Relaxed structures: F-43m Li2AgSb(110) on F-43m InSb(110)

1 cell of Li2AgSb(110) on 1 of InSb(110), with [1-10] along [1-10]; the film is strained by −0.8% and −0.8% in the plane and +0.6% along its normal. The learned potential PET-MAD placed the film on the substrate, for up to three pairs of terminations. DFT then relaxed up to 6 Å on each side of the interface, with the rest of the substrate held and the rest of the film rigid, and the same atoms of each slab alone.

The interface (10 Ag, 10 In, 20 Li and 20 Sb atoms), relaxed in r2SCAN+rVV10:
60
Lattice="4.6157 0 0 0 6.5275 0 0 0 57.6" pbc="T T F"
Sb 0 5.098 6.553
In 2.305 3.734 7.37
Sb 2.314 1.583 9.148
In 0.006 6.472 9.054
In 2.308 3.264 11.423
Sb 0 4.896 11.423
In 0 0 13.73
Sb 2.308 1.632 13.73
In 2.308 3.264 16.038
Sb 0 4.896 16.038
In 0 0 18.346
Sb 2.308 1.632 18.346
In 2.308 3.264 20.654
Sb 0 4.896 20.654
In 0 0 22.962
Sb 2.308 1.632 22.962
Sb 4.613 4.866 25.235
In 2.305 3.249 25.275
In 4.612 0.01 27.48
Sb 2.305 1.75 27.662
Li 0.002 1.999 29.817
Ag 2.31 3.461 29.921
Sb 0.001 5.016 29.909
Li 2.309 0.07 29.966
Ag 4.595 0.175 32.177
Sb 2.289 1.815 32.239
Li 4.593 3.417 32.277
Li 2.284 5.067 32.264
Li 2.302 0.186 34.564
Li 4.61 1.818 34.563
Ag 2.302 3.447 34.564
Sb 4.611 5.085 34.563
Ag 4.61 0.183 36.906
Sb 2.303 1.821 36.905
Li 4.61 3.45 36.906
Li 2.302 5.082 36.905
Li 2.302 0.186 39.248
Li 4.61 1.818 39.246
Ag 2.302 3.447 39.247
Sb 4.611 5.085 39.246
Ag 4.61 0.183 41.589
Sb 2.303 1.821 41.588
Li 4.61 3.45 41.589
Li 2.302 5.082 41.588
Li 2.302 0.186 43.931
Li 4.61 1.818 43.929
Ag 2.302 3.447 43.93
Sb 4.611 5.085 43.929
Ag 4.61 0.183 46.272
Sb 2.303 1.821 46.271
Li 4.61 3.45 46.272
Li 2.302 5.082 46.271
Li 4.608 1.919 48.489
Li 2.299 0.31 48.625
Ag 2.299 3.369 48.639
Sb 4.606 5.045 48.644
Ag 4.602 0.402 50.659
Li 2.294 5.203 50.746
Li 4.602 3.241 50.989
Sb 2.294 1.841 51.083

The strained slab of F-43m Li2AgSb(110) alone (10 Ag, 20 Li and 10 Sb atoms), relaxed in r2SCAN+rVV10:
40
Lattice="4.6157 0 0 0 6.5275 0 0 0 34.56" pbc="T T F"
Sb 4.602 5.077 6.603
Li 2.292 6.487 6.721
Li 4.6 1.933 6.926
Ag 2.293 3.673 7.077
Ag 0.003 0.091 9.049
Sb 2.308 1.757 9.054
Li 0.002 3.561 9.062
Li 2.315 5.173 9.229
Li 2.303 0.171 11.432
Li 4.611 1.803 11.431
Ag 2.304 3.432 11.431
Sb 4.612 5.07 11.431
Ag 4.612 0.168 13.773
Sb 2.304 1.806 13.772
Li 4.611 3.435 13.773
Li 2.303 5.067 13.772
Li 2.303 0.171 16.115
Li 4.611 1.803 16.114
Ag 2.304 3.432 16.114
Sb 4.612 5.07 16.114
Ag 4.612 0.168 18.456
Sb 2.304 1.806 18.455
Li 4.611 3.435 18.456
Li 2.303 5.067 18.455
Li 2.303 0.171 20.798
Li 4.611 1.803 20.797
Ag 2.304 3.432 20.797
Sb 4.612 5.07 20.797
Ag 4.612 0.168 23.139
Sb 2.304 1.806 23.138
Li 4.611 3.435 23.139
Li 2.303 5.067 23.138
Li 4.609 1.904 25.356
Li 2.301 0.294 25.492
Ag 2.301 3.354 25.506
Sb 4.608 5.029 25.511
Ag 4.603 0.387 27.526
Li 2.295 5.188 27.614
Li 4.603 3.226 27.857
Sb 2.296 1.826 27.95
